Relaxed structures from a DFT study of these cases:
- RuO4 adsorbed on a full inhibitor layer of butyl(dimethylamino)dimethylsilane (bound by SiMe2(nBu)(NMe2) + H* → SiC6H15* + C2H7N; 0.7 per nm²) on methylated amorphous SiO2 (a model of SiOCH), with 2.8 Si-CH3 and 1.4 OH per nm²
- the reaction [C6H14Si]H* + RuO4 → [C6H14Si]ORuO2(OH)* at a full inhibitor layer of butyl(dimethylamino)dimethylsilane (bound by SiMe2(nBu)(NMe2) + H* → SiC6H15* + C2H7N; 0.7 per nm²) on methylated amorphous SiO2 (a model of SiOCH), with 2.8 Si-CH3 and 1.4 OH per nm²
- the reaction C-H* + RuO4 → C-(RuO4·H)* at a full inhibitor layer of butyl(dimethylamino)dimethylsilane (bound by SiMe2(nBu)(NMe2) + H* → SiC6H15* + C2H7N; 0.7 per nm²) on methylated amorphous SiO2 (a model of SiOCH), with 2.8 Si-CH3 and 1.4 OH per nm²

They can include metastable forms and reference structures, such as a clean host or a free molecule. Learned potentials proposed many of the starting structures, and made any amorphous part.

A slab (C10H34O60RuSi30), relaxed in r2SCAN+rVV10 with the first 34 atoms held:
135
Lattice="12.0481 0 0 -0.1842 12.0409 0 0 0 27.5" pbc="T T F"
H 6.495 8.504 6
H 1.397 2.37 6.221
H 5.891 4.253 6.189
H 11.44 11.547 6.235
O 0.269 11.591 6.618
O 0.771 2.226 6.933
O 8.161 3.645 7.092
H 10.633 4.226 7.212
Si 6.606 3.958 7.436
Si 6.571 8.685 7.449
Si 0.771 0.764 7.654
O 7.192 10.182 7.743
H 2.94 4.14 7.884
Si 9.444 3.98 8.027
O 5.941 2.668 8.148
O 7.549 7.546 8.092
O 5.076 8.57 8.086
O 2.237 0.405 8.21
O 6.488 5.182 8.481
O 9.145 0.083 8.704
O 11.695 0.874 8.784
O 9.067 5.368 8.81
O 3.884 10.753 8.875
O 9.703 2.679 8.951
Si 7.654 6.183 8.968
Si 7.948 10.878 9
Si 3.326 0.06 9.347
Si 10.2 1.178 9.301
Si 4.285 9.267 9.312
O 8.806 9.659 9.647
O 2.968 8.441 9.835
O 6.863 11.426 10.101
O 5.329 9.28 10.562
O 2.308 11.819 10.685
Si 3.014 4.297 9.33
O 3.01 5.892 9.472
O 4.473 1.164 9.663
Si 5.367 2.515 9.67
O 4.382 3.745 9.99
O 1.798 3.594 10.142
O 7.302 6.462 10.518
Si 2.848 7.025 10.581
O 6.536 2.635 10.81
O 10.321 1.084 10.903
Si 9.195 9.476 11.216
O 1.404 6.799 11.288
O 11.725 3.257 11.539
O 10.674 10.018 11.487
O 4.129 7.035 11.589
Si 1.295 3.315 11.658
O 9.006 7.963 11.727
Si 7.091 11.467 11.715
Si 10.469 2.325 11.932
O 9.043 3.152 11.88
Si 4.96 8.407 11.919
Si 7.577 2.413 12.038
Si 7.657 7.091 11.958
Si 1.993 0.301 12.123
O 7.93 0.849 12.052
O 8.175 10.353 12.1
O 1.969 1.934 12.213
O 0.298 11.851 12.304
O 6.399 7.977 12.518
O 1.687 4.576 12.63
Si 1.158 6.122 12.747
O 5.863 11.268 12.746
O 3.955 9.269 12.844
Si 11.442 10.611 12.775
O 7.955 5.962 13.051
O 0.327 9.38 13.25
O 11.7 6.12 13.348
O 2.708 11.618 13.261
O 10.776 1.807 13.417
O 7.067 2.752 13.541
H 9.233 3.899 13.704
O 1.932 7.166 13.744
Si 3.345 10.287 13.946
O 10.437 11.231 13.904
Si 1.137 8.483 14.329
Si 5.961 11.243 14.412
Si 10.33 0.695 14.508
H 3.602 1.929 14.618
O 9.193 4.276 14.593
Si 8.509 5.762 14.573
H 7.021 9.092 14.704
O 8.768 0.975 14.787
H 4.786 4.07 14.779
H 3.068 4.438 14.759
H 8.257 10.348 14.758
O 6.234 0.719 14.94
Si 7.392 1.851 14.903
Si 11.291 6.497 14.919
O 9.705 6.825 14.911
O 2.272 9.491 14.891
O 4.513 10.732 14.941
C 7.242 10.099 15.06
C 3.854 3.947 15.337
O 0.026 7.89 15.339
H 1.391 2.624 15.443
O 4.631 7.727 15.386
H 2.031 0.17 15.624
C 3.529 2.476 15.563
H 6.266 5.544 15.576
O 11.156 0.915 15.849
H 11.418 4.204 15.799
C 7.204 6.036 15.829
H 7.024 7.111 15.887
H 0.857 5.124 16.118
C 11.814 5.178 16.085
H 4.276 2.022 16.222
C 2.142 2.26 16.156
H 7.188 10.098 16.153
H 3.95 4.476 16.291
C 1.856 0.797 16.507
C 7.311 2.751 16.498
H 6.449 3.414 16.557
H 11.71 10.108 16.576
H 8.216 3.32 16.696
H 7.526 5.7 16.815
O 2.41 7.143 16.917
Ru 3.99 7.728 16.944
Si 0.114 0.479 17.088
H 2.032 2.884 17.052
H 11.472 5.413 17.096
H 2.571 0.442 17.26
H 7.197 1.992 17.277
C 11.69 10.724 17.478
O 4.032 9.283 17.582
O 4.934 6.717 17.906
H 10.717 10.574 17.952
H 0.407 10.334 18.155
H 11.836 2.621 18.283
C 11.713 1.565 18.531
H 10.672 1.409 18.825
H 0.292 1.349 19.4

A slab (C10H34O60RuSi30), relaxed in r2SCAN+rVV10 with the first 34 atoms held:
135
Lattice="12.0481 0 0 -0.1842 12.0409 0 0 0 27.5" pbc="T T F"
H 6.495 8.504 6
H 1.397 2.37 6.221
H 5.891 4.253 6.189
H 11.44 11.547 6.235
O 0.269 11.591 6.618
O 0.771 2.226 6.933
O 8.161 3.645 7.092
H 10.633 4.226 7.212
Si 6.606 3.958 7.436
Si 6.571 8.685 7.449
Si 0.771 0.764 7.654
O 7.192 10.182 7.743
H 2.94 4.14 7.884
Si 9.444 3.98 8.027
O 5.941 2.668 8.148
O 7.549 7.546 8.092
O 5.076 8.57 8.086
O 2.237 0.405 8.21
O 6.488 5.182 8.481
O 9.145 0.083 8.704
O 11.695 0.874 8.784
O 9.067 5.368 8.81
O 3.884 10.753 8.875
O 9.703 2.679 8.951
Si 7.654 6.183 8.968
Si 7.948 10.878 9
Si 3.326 0.06 9.347
Si 10.2 1.178 9.301
Si 4.285 9.267 9.312
O 8.806 9.659 9.647
O 2.968 8.441 9.835
O 6.863 11.426 10.101
O 5.329 9.28 10.562
O 2.308 11.819 10.685
Si 3.016 4.298 9.329
O 3.018 5.892 9.472
O 4.474 1.162 9.662
Si 5.367 2.513 9.671
O 4.381 3.742 9.991
O 1.796 3.599 10.139
O 7.3 6.462 10.517
Si 2.85 7.025 10.579
O 6.531 2.626 10.818
O 10.319 1.082 10.902
Si 9.196 9.472 11.214
O 1.402 6.802 11.278
O 11.719 3.257 11.53
O 10.678 10.01 11.475
O 4.127 7.037 11.592
Si 1.289 3.317 11.653
O 9.007 7.96 11.726
Si 7.093 11.465 11.715
Si 10.464 2.327 11.925
O 9.038 3.154 11.869
Si 4.96 8.408 11.92
Si 7.577 2.408 12.042
Si 7.657 7.089 11.957
Si 1.992 0.304 12.124
O 7.936 0.844 12.058
O 8.175 10.348 12.098
O 1.965 1.938 12.207
O 0.295 11.853 12.297
O 6.399 7.975 12.519
O 1.673 4.581 12.626
Si 1.147 6.128 12.736
O 3.957 9.277 12.841
Si 11.441 10.611 12.763
O 5.866 11.271 12.751
O 7.959 5.959 13.048
O 0.329 9.385 13.245
O 11.685 6.138 13.325
O 2.702 11.626 13.27
O 10.761 1.81 13.409
O 7.085 2.742 13.552
H 9.232 3.886 13.696
O 1.92 7.167 13.738
Si 3.342 10.291 13.945
O 10.417 11.225 13.876
Si 1.131 8.486 14.327
Si 5.959 11.243 14.417
Si 10.341 0.686 14.496
H 3.143 3.899 14.47
O 9.203 4.268 14.583
Si 8.514 5.751 14.566
H 7.006 9.087 14.717
H 8.251 10.334 14.747
O 8.786 0.969 14.826
H 4.323 2.626 14.77
Si 7.404 1.844 14.917
Si 11.292 6.499 14.904
O 9.704 6.815 14.919
O 2.276 9.484 14.886
O 4.511 10.733 14.943
O 6.237 0.719 14.951
C 7.239 10.096 15.063
C 3.845 3.506 15.207
O 4.597 7.629 15.334
O 0.017 7.894 15.334
H 4.618 4.264 15.357
H 1.392 2.448 15.463
H 6.277 5.505 15.553
O 11.247 0.88 15.786
H 11.393 4.2 15.768
C 7.203 6.015 15.816
H 7.004 7.087 15.864
H 2.488 1.18 15.963
H 0.883 5.061 15.98
C 11.844 5.156 16.032
H 7.196 10.104 16.156
C 2.03 2.122 16.293
C 7.318 2.743 16.513
C 3.132 3.156 16.505
H 6.428 3.366 16.588
H 8.2 3.35 16.696
H 7.518 5.689 16.807
O 2.36 7.058 16.848
H 1.206 10.821 16.767
H 2.692 4.059 16.946
Ru 3.962 7.575 16.893
H 11.624 10.196 17.022
H 11.59 5.396 17.068
H 3.847 2.777 17.244
Si 11.862 0.62 17.296
H 7.252 1.98 17.294
C 0.305 10.93 17.375
C 1.162 1.892 17.535
O 4.069 9.092 17.611
H 0.705 2.844 17.833
O 4.864 6.472 17.791
H 9.681 0.119 18.356
H 1.791 1.584 18.38
H 10.031 1.849 18.409
H 0.57 10.665 18.402
C 10.473 0.855 18.514
H 10.82 0.752 19.545

A slab (C10H34O56Si30), relaxed in r2SCAN+rVV10 with the first 34 atoms held:
130
Lattice="12.0481 0 0 -0.1842 12.0409 0 0 0 27.5" pbc="T T F"
H 6.495 8.504 6
H 1.397 2.37 6.221
H 5.891 4.253 6.189
H 11.44 11.547 6.235
O 0.269 11.591 6.618
O 0.771 2.226 6.933
O 8.161 3.645 7.092
H 10.633 4.226 7.212
Si 6.606 3.958 7.436
Si 6.571 8.685 7.449
Si 0.771 0.764 7.654
O 7.192 10.182 7.743
H 2.94 4.14 7.884
Si 9.444 3.98 8.027
O 5.941 2.668 8.148
O 7.549 7.546 8.092
O 5.076 8.57 8.086
O 2.237 0.405 8.21
O 6.488 5.182 8.481
O 9.145 0.083 8.704
O 11.695 0.874 8.784
O 9.067 5.368 8.81
O 3.884 10.753 8.875
O 9.703 2.679 8.951
Si 7.654 6.183 8.968
Si 7.948 10.878 9
Si 3.326 0.06 9.347
Si 10.2 1.178 9.301
Si 4.285 9.267 9.312
O 8.806 9.659 9.647
O 2.968 8.441 9.835
O 6.863 11.426 10.101
O 5.329 9.28 10.562
O 2.308 11.819 10.685
Si 3.012 4.295 9.33
O 2.998 5.889 9.475
O 4.473 1.165 9.663
Si 5.366 2.516 9.67
O 4.382 3.747 9.989
O 1.801 3.582 10.143
O 7.306 6.462 10.517
Si 2.844 7.025 10.582
O 6.535 2.635 10.81
O 10.322 1.083 10.903
Si 9.202 9.482 11.213
O 1.4 6.805 11.291
O 11.725 3.253 11.537
O 10.682 10.024 11.482
O 4.132 7.032 11.582
Si 1.295 3.309 11.659
O 9.016 7.968 11.721
Si 7.093 11.468 11.714
Si 10.466 2.326 11.931
O 9.042 3.154 11.877
Si 4.967 8.4 11.917
Si 7.577 2.415 12.037
Si 7.671 7.092 11.954
Si 2.004 0.293 12.132
O 7.929 0.85 12.054
O 8.18 10.356 12.097
O 1.968 1.929 12.22
O 0.315 11.83 12.33
O 6.406 7.966 12.517
O 1.679 4.577 12.626
Si 1.152 6.124 12.749
O 5.865 11.265 12.746
Si 11.439 10.601 12.786
O 3.975 9.248 12.866
O 7.993 5.967 13.042
O 0.286 9.352 13.281
O 2.735 11.614 13.26
O 10.771 1.808 13.415
O 11.696 6.125 13.361
O 7.069 2.758 13.54
H 9.219 3.9 13.735
O 1.934 7.163 13.742
O 10.419 11.23 13.895
Si 3.357 10.278 13.957
Si 1.142 8.474 14.344
Si 5.967 11.245 14.412
Si 10.323 0.694 14.503
H 3.075 4.159 14.62
O 9.174 4.285 14.621
Si 8.502 5.776 14.58
H 7.049 9.106 14.72
H 8.274 10.368 14.718
O 8.765 0.984 14.794
H 3.613 1.675 14.809
H 4.79 3.827 14.777
O 6.229 0.725 14.934
Si 7.386 1.856 14.903
Si 11.299 6.485 14.939
O 2.268 9.496 14.883
O 4.53 10.716 14.949
O 9.71 6.817 14.953
C 7.27 10.121 15.053
C 3.832 3.759 15.297
O 0.065 7.857 15.381
H 1.381 2.475 15.475
H 6.242 5.473 15.486
C 3.508 2.322 15.683
H 6.842 7.113 15.732
O 11.163 0.902 15.835
H 11.395 4.183 15.803
C 7.121 6.057 15.756
H 2.021 0.034 15.885
H 0.869 5.054 16.064
C 11.828 5.143 16.079
H 7.245 10.137 16.145
C 2.101 2.164 16.243
H 3.873 4.411 16.176
H 4.234 1.95 16.414
C 7.298 2.753 16.502
H 6.414 3.387 16.568
C 1.787 0.735 16.697
H 8.185 3.351 16.693
H 7.404 5.813 16.78
H 11.731 10.072 16.775
H 1.961 2.858 17.082
H 11.533 5.379 17.105
Si 0.002 0.481 17.163
H 7.214 1.99 17.28
H 2.443 0.448 17.527
C 11.488 10.752 17.594
H 10.427 10.625 17.824
H 11.66 2.675 18.23
C 11.526 1.633 18.529
H 0.011 10.429 18.469
H 10.471 1.491 18.776
H 0.06 1.467 19.438

A slab (C10H34O56Si30), relaxed in r2SCAN+rVV10 with the first 34 atoms held:
130
Lattice="12.0481 0 0 -0.1842 12.0409 0 0 0 27.5" pbc="T T F"
H 6.495 8.504 6
H 1.397 2.37 6.221
H 5.891 4.253 6.189
H 11.44 11.547 6.235
O 0.269 11.591 6.618
O 0.771 2.226 6.933
O 8.161 3.645 7.092
H 10.633 4.226 7.212
Si 6.606 3.958 7.436
Si 6.571 8.685 7.449
Si 0.771 0.764 7.654
O 7.192 10.182 7.743
H 2.94 4.14 7.884
Si 9.444 3.98 8.027
O 5.941 2.668 8.148
O 7.549 7.546 8.092
O 5.076 8.57 8.086
O 2.237 0.405 8.21
O 6.488 5.182 8.481
O 9.145 0.083 8.704
O 11.695 0.874 8.784
O 9.067 5.368 8.81
O 3.884 10.753 8.875
O 9.703 2.679 8.951
Si 7.654 6.183 8.968
Si 7.948 10.878 9
Si 3.326 0.06 9.347
Si 10.2 1.178 9.301
Si 4.285 9.267 9.312
O 8.806 9.659 9.647
O 2.968 8.441 9.835
O 6.863 11.426 10.101
O 5.329 9.28 10.562
O 2.308 11.819 10.685
Si 3.013 4.294 9.33
O 2.998 5.888 9.476
O 4.472 1.165 9.664
Si 5.367 2.516 9.67
O 4.383 3.747 9.99
O 1.801 3.582 10.142
O 7.305 6.462 10.517
Si 2.844 7.026 10.582
O 6.534 2.634 10.813
O 10.319 1.081 10.903
Si 9.201 9.48 11.213
O 1.4 6.807 11.291
O 11.722 3.252 11.533
O 10.682 10.019 11.48
O 4.131 7.033 11.584
Si 1.292 3.309 11.657
O 9.015 7.967 11.722
Si 7.093 11.467 11.714
Si 10.466 2.324 11.929
O 9.041 3.152 11.878
Si 4.966 8.401 11.917
Si 7.576 2.413 12.039
Si 7.67 7.09 11.953
Si 2.003 0.294 12.131
O 7.929 0.849 12.055
O 8.179 10.354 12.098
O 1.966 1.93 12.221
O 0.312 11.833 12.323
O 6.405 7.965 12.517
O 1.672 4.577 12.624
Si 1.149 6.124 12.748
O 5.866 11.265 12.747
Si 11.441 10.599 12.78
O 3.975 9.249 12.868
O 7.992 5.964 13.04
O 0.297 9.354 13.273
O 2.728 11.614 13.264
O 10.773 1.805 13.413
O 11.69 6.13 13.354
O 7.072 2.754 13.544
H 9.224 3.897 13.732
O 1.93 7.16 13.746
O 10.42 11.224 13.89
Si 3.353 10.279 13.958
Si 1.141 8.474 14.342
H 3.131 3.894 14.445
Si 5.966 11.243 14.413
Si 10.329 0.688 14.498
O 9.175 4.28 14.619
Si 8.499 5.769 14.577
H 7.043 9.1 14.706
H 8.27 10.36 14.732
O 8.771 0.977 14.795
H 4.83 3.692 14.83
O 6.235 0.72 14.939
Si 7.394 1.85 14.906
Si 11.295 6.487 14.933
O 2.268 9.493 14.886
O 4.526 10.721 14.95
H 3.721 1.499 15.042
O 9.705 6.812 14.954
C 7.262 10.111 15.053
C 3.823 3.639 15.249
H 1.412 2.322 15.41
O 0.054 7.863 15.374
H 6.236 5.456 15.467
C 7.113 6.04 15.749
H 6.832 7.095 15.733
O 11.181 0.893 15.823
C 3.517 2.255 15.805
H 11.432 4.176 15.771
H 3.735 4.411 16.021
H 0.882 5.081 16.057
C 11.838 5.143 16.064
H 7.225 10.114 16.145
H 1.87 11.994 16.105
C 2.071 2.111 16.262
C 7.313 2.742 16.507
H 4.188 2.021 16.64
H 6.442 3.393 16.575
H 8.211 3.321 16.706
C 1.752 0.723 16.827
H 7.389 5.787 16.773
H 11.676 10.07 16.816
H 1.845 2.879 17.012
H 11.528 5.358 17.089
Si 11.991 0.478 17.201
H 7.21 1.975 17.28
C 11.402 10.753 17.623
H 2.353 0.533 17.725
H 10.332 10.63 17.809
H 11.627 2.676 18.277
C 11.394 1.639 18.529
H -0.115 10.43 18.522
H 10.311 1.561 18.65
H 11.855 1.416 19.494

A slab (C10H34O60RuSi30), relaxed in r2SCAN+rVV10 with the first 34 atoms held:
135
Lattice="12.0481 0 0 -0.1842 12.0409 0 0 0 27.5" pbc="T T F"
H 6.495 8.504 6
H 1.397 2.37 6.221
H 5.891 4.253 6.189
H 11.44 11.547 6.235
O 0.269 11.591 6.618
O 0.771 2.226 6.933
O 8.161 3.645 7.092
H 10.633 4.226 7.212
Si 6.606 3.958 7.436
Si 6.571 8.685 7.449
Si 0.771 0.764 7.654
O 7.192 10.182 7.743
H 2.94 4.14 7.884
Si 9.444 3.98 8.027
O 5.941 2.668 8.148
O 7.549 7.546 8.092
O 5.076 8.57 8.086
O 2.237 0.405 8.21
O 6.488 5.182 8.481
O 9.145 0.083 8.704
O 11.695 0.874 8.784
O 9.067 5.368 8.81
O 3.884 10.753 8.875
O 9.703 2.679 8.951
Si 7.654 6.183 8.968
Si 7.948 10.878 9
Si 3.326 0.06 9.347
Si 10.2 1.178 9.301
Si 4.285 9.267 9.312
O 8.806 9.659 9.647
O 2.968 8.441 9.835
O 6.863 11.426 10.101
O 5.329 9.28 10.562
O 2.308 11.819 10.685
Si 3.013 4.296 9.327
O 3.011 5.89 9.462
O 4.472 1.164 9.661
Si 5.365 2.515 9.669
O 4.378 3.744 9.99
O 1.795 3.594 10.14
O 7.316 6.457 10.521
Si 2.85 7.022 10.571
O 6.529 2.635 10.811
O 10.309 1.08 10.905
Si 9.202 9.486 11.214
O 1.395 6.803 11.26
O 11.715 3.246 11.522
O 10.678 10.038 11.484
O 4.132 7.026 11.577
Si 1.283 3.31 11.651
O 9.019 7.972 11.726
Si 7.086 11.466 11.715
Si 10.451 2.329 11.926
O 9.03 3.157 11.866
Si 4.969 8.395 11.916
Si 7.566 2.421 12.043
Si 7.681 7.085 11.959
Si 2.003 0.297 12.132
O 7.906 0.852 12.073
O 8.179 10.359 12.096
O 1.968 1.936 12.213
O 0.308 11.85 12.332
O 6.407 7.952 12.516
O 1.644 4.585 12.619
Si 1.129 6.136 12.715
O 5.854 11.236 12.732
Si 11.423 10.628 12.79
O 3.967 9.237 12.861
O 8.023 5.961 13.046
O 11.657 6.15 13.302
O 0.267 9.378 13.293
O 2.731 11.609 13.257
O 10.745 1.835 13.421
O 7.069 2.785 13.544
O 1.9 7.17 13.718
H 9.225 3.856 13.828
O 10.395 11.262 13.889
Si 3.354 10.272 13.952
Si 1.129 8.487 14.336
H 3.056 3.887 14.432
Si 5.963 11.233 14.399
Si 10.302 0.72 14.514
Si 8.476 5.776 14.603
O 9.176 4.289 14.69
H 7.078 9.112 14.706
H 8.28 10.395 14.731
O 8.748 1.023 14.821
H 4.759 3.703 14.795
O 6.206 0.722 14.884
Si 7.348 1.867 14.91
Si 11.287 6.507 14.88
O 2.265 9.49 14.878
O 4.53 10.7 14.943
H 3.685 1.494 15.009
O 9.703 6.8 14.985
C 7.276 10.129 15.05
C 3.758 3.634 15.228
H 1.368 2.275 15.378
H 6.195 5.476 15.423
O 0.046 7.856 15.362
H 0.986 4.974 15.564
C 7.062 6.062 15.729
H 6.781 7.117 15.698
O 11.16 0.933 15.831
C 3.472 2.243 15.776
H 11.529 4.142 15.809
C -0.041 5.121 15.933
H 3.671 4.398 16.007
H 7.237 10.134 16.142
H 1.845 11.963 16.084
C 2.029 2.08 16.234
C 7.154 2.739 16.508
H 6.232 3.32 16.531
H 4.145 2.014 16.609
H 9.973 4.386 16.741
H 11.578 10.06 16.714
C 1.726 0.691 16.805
H 7.98 3.385 16.785
H 7.319 5.811 16.757
H 1.793 2.85 16.98
Si 11.967 0.449 17.199
H 7.061 1.959 17.269
O 0.143 5.509 17.299
O 9.58 4.768 17.543
C 11.345 10.719 17.553
H 2.335 0.51 17.7
H 10.278 10.61 17.766
H 11.746 2.608 18.393
H 11.888 10.341 18.422
H 10.32 1.602 18.642
C 11.41 1.583 18.562
Ru 10.825 5.735 18.565
O 10.422 7.362 18.552
H 11.808 1.271 19.53
O 11.186 4.797 19.908

A slab (C10H34O56Si30), relaxed in r2SCAN+rVV10 with the first 34 atoms held:
130
Lattice="12.0481 0 0 -0.1842 12.0409 0 0 0 27.5" pbc="T T F"
H 6.495 8.504 6
H 1.397 2.37 6.221
H 5.891 4.253 6.189
H 11.44 11.547 6.235
O 0.269 11.591 6.618
O 0.771 2.226 6.933
O 8.161 3.645 7.092
H 10.633 4.226 7.212
Si 6.606 3.958 7.436
Si 6.571 8.685 7.449
Si 0.771 0.764 7.654
O 7.192 10.182 7.743
H 2.94 4.14 7.884
Si 9.444 3.98 8.027
O 5.941 2.668 8.148
O 7.549 7.546 8.092
O 5.076 8.57 8.086
O 2.237 0.405 8.21
O 6.488 5.182 8.481
O 9.145 0.083 8.704
O 11.695 0.874 8.784
O 9.067 5.368 8.81
O 3.884 10.753 8.875
O 9.703 2.679 8.951
Si 7.654 6.183 8.968
Si 7.948 10.878 9
Si 3.326 0.06 9.347
Si 10.2 1.178 9.301
Si 4.285 9.267 9.312
O 8.806 9.659 9.647
O 2.968 8.441 9.835
O 6.863 11.426 10.101
O 5.329 9.28 10.562
O 2.308 11.819 10.685
Si 3.013 4.294 9.33
O 2.998 5.888 9.476
O 4.472 1.165 9.664
Si 5.367 2.516 9.67
O 4.383 3.747 9.99
O 1.802 3.581 10.142
O 7.305 6.462 10.517
Si 2.844 7.026 10.582
O 6.534 2.633 10.813
O 10.319 1.081 10.903
Si 9.201 9.479 11.213
O 1.4 6.806 11.291
O 11.723 3.252 11.533
O 10.682 10.019 11.48
O 4.131 7.033 11.584
Si 1.292 3.309 11.657
O 9.015 7.967 11.722
Si 7.093 11.467 11.714
Si 10.466 2.324 11.929
O 9.041 3.153 11.877
Si 4.966 8.401 11.917
Si 7.576 2.413 12.039
Si 7.67 7.09 11.953
Si 2.002 0.294 12.131
O 7.929 0.849 12.055
O 8.179 10.354 12.098
O 1.966 1.93 12.221
O 0.312 11.833 12.323
O 6.405 7.965 12.517
O 1.673 4.577 12.624
Si 1.149 6.125 12.748
O 5.865 11.266 12.746
Si 11.441 10.6 12.78
O 3.975 9.25 12.868
O 7.991 5.964 13.04
O 0.296 9.355 13.274
O 2.728 11.614 13.263
O 10.772 1.806 13.413
O 11.691 6.13 13.354
O 7.073 2.754 13.544
H 9.223 3.897 13.733
O 1.93 7.16 13.745
O 10.42 11.225 13.89
Si 3.353 10.279 13.958
Si 1.141 8.475 14.342
Si 5.966 11.244 14.412
Si 10.33 0.689 14.498
H 3.124 3.937 14.472
O 9.175 4.28 14.619
Si 8.499 5.77 14.578
H 7.043 9.101 14.705
H 8.27 10.361 14.733
O 8.772 0.978 14.798
H 4.828 3.706 14.819
O 6.235 0.721 14.938
Si 7.394 1.851 14.906
Si 11.295 6.487 14.934
O 2.268 9.494 14.886
O 4.526 10.722 14.95
H 3.7 1.522 15.007
O 9.705 6.813 14.954
C 7.262 10.112 15.053
C 3.828 3.656 15.257
H 1.406 2.351 15.427
O 0.055 7.864 15.374
H 6.238 5.457 15.473
H 6.833 7.098 15.733
O 11.184 0.894 15.821
C 3.516 2.264 15.788
H 11.424 4.179 15.781
C 7.115 6.042 15.751
H 3.764 4.411 16.047
H 0.881 5.076 16.053
C 11.838 5.145 16.066
H 7.223 10.114 16.145
H 1.869 12.01 16.09
C 2.077 2.125 16.266
C 7.31 2.744 16.507
H 4.198 2.005 16.607
H 6.44 3.396 16.571
H 8.209 3.322 16.708
C 1.757 0.732 16.821
H 7.394 5.792 16.775
H 11.703 10.076 16.828
H 1.868 2.885 17.029
H 11.536 5.367 17.093
Si 11.997 0.486 17.199
H 7.203 1.978 17.28
C 11.413 10.761 17.628
H 2.363 0.532 17.713
H 10.341 10.633 17.798
H 11.613 2.689 18.256
C 11.398 1.651 18.523
H -0.115 10.446 18.536
H 10.318 1.559 18.657
H 11.873 1.447 19.485

A slab (C10H34O60RuSi30), relaxed in r2SCAN+rVV10 with the first 34 atoms held:
135
Lattice="12.0481 0 0 -0.1842 12.0409 0 0 0 27.5" pbc="T T F"
H 6.495 8.504 6
H 1.397 2.37 6.221
H 5.891 4.253 6.189
H 11.44 11.547 6.235
O 0.269 11.591 6.618
O 0.771 2.226 6.933
O 8.161 3.645 7.092
H 10.633 4.226 7.212
Si 6.606 3.958 7.436
Si 6.571 8.685 7.449
Si 0.771 0.764 7.654
O 7.192 10.182 7.743
H 2.94 4.14 7.884
Si 9.444 3.98 8.027
O 5.941 2.668 8.148
O 7.549 7.546 8.092
O 5.076 8.57 8.086
O 2.237 0.405 8.21
O 6.488 5.182 8.481
O 9.145 0.083 8.704
O 11.695 0.874 8.784
O 9.067 5.368 8.81
O 3.884 10.753 8.875
O 9.703 2.679 8.951
Si 7.654 6.183 8.968
Si 7.948 10.878 9
Si 3.326 0.06 9.347
Si 10.2 1.178 9.301
Si 4.285 9.267 9.312
O 8.806 9.659 9.647
O 2.968 8.441 9.835
O 6.863 11.426 10.101
O 5.329 9.28 10.562
O 2.308 11.819 10.685
Si 3.015 4.301 9.332
O 3.007 5.894 9.482
O 4.473 1.165 9.665
Si 5.369 2.516 9.673
O 4.382 3.745 9.991
O 1.799 3.6 10.147
O 7.294 6.467 10.513
Si 2.844 7.029 10.59
O 6.53 2.635 10.823
O 10.329 1.083 10.901
Si 9.203 9.474 11.212
O 1.404 6.8 11.306
O 11.719 3.266 11.535
O 10.689 10.001 11.472
O 4.127 7.043 11.597
Si 1.287 3.32 11.658
O 9.009 7.962 11.718
Si 7.101 11.469 11.714
Si 10.469 2.325 11.929
O 9.048 3.156 11.87
Si 4.964 8.412 11.923
O 7.943 0.85 12.042
Si 7.586 2.413 12.041
Si 7.66 7.092 11.951
Si 1.996 0.294 12.126
O 8.186 10.355 12.096
O 1.952 1.93 12.207
O 0.312 11.822 12.314
O 6.404 7.977 12.518
O 1.678 4.575 12.643
Si 1.152 6.126 12.768
Si 11.452 10.58 12.771
O 5.876 11.278 12.752
O 3.976 9.271 12.869
O 7.967 5.957 13.031
O 0.321 9.342 13.253
O 2.729 11.64 13.27
O 10.782 1.795 13.406
O 11.699 6.125 13.38
O 7.103 2.744 13.554
H 9.232 3.933 13.727
H 4.095 2.376 13.779
O 1.94 7.158 13.764
O 10.433 11.204 13.881
Si 3.352 10.297 13.961
H 3.179 3.728 14.379
Si 1.148 8.477 14.352
Si 5.978 11.248 14.418
Si 10.351 0.667 14.49
O 9.182 4.313 14.614
Si 8.486 5.794 14.571
C 3.957 3.01 14.657
H 7.025 9.092 14.716
H 8.268 10.338 14.73
O 8.792 0.942 14.786
H 4.899 3.532 14.824
O 6.257 0.727 14.95
Si 7.435 1.844 14.919
Si 11.268 6.515 14.947
O 9.681 6.863 14.908
O 2.269 9.51 14.888
O 4.524 10.752 14.949
H 1.674 1.689 14.988
C 7.258 10.102 15.057
O 0.044 7.885 15.373
H 6.22 5.485 15.459
H 4.068 1.18 15.75
H 11.462 4.202 15.746
C 7.102 6.059 15.746
H 6.821 7.114 15.745
O 11.223 0.872 15.798
H 3.161 4.753 15.756
C 3.57 2.15 15.852
C 2.072 1.915 15.983
C 11.72 5.188 16.134
H 7.227 10.109 16.15
H 1.598 2.858 16.288
H 0.739 5.23 16.365
C 7.414 2.737 16.518
H 6.606 3.461 16.608
O 3.076 5.221 16.6
H 1.962 11.884 16.575
H 8.36 3.24 16.706
H 7.362 5.792 16.77
C 1.734 0.786 16.958
H 11.613 10.17 17.049
O 4.113 2.603 17.103
H 11.18 5.332 17.074
Si 11.948 0.59 17.256
H 7.251 1.984 17.294
C 11.336 10.909 17.806
H 2.231 0.966 17.917
Ru 3.755 4.196 18.023
H 10.264 10.807 17.992
H 11.617 2.883 18.113
C 11.327 1.882 18.438
O 5.258 4.859 18.384
H 10.237 1.856 18.519
H 11.858 10.646 18.729
O 2.482 3.849 19.062
H 11.742 1.732 19.438
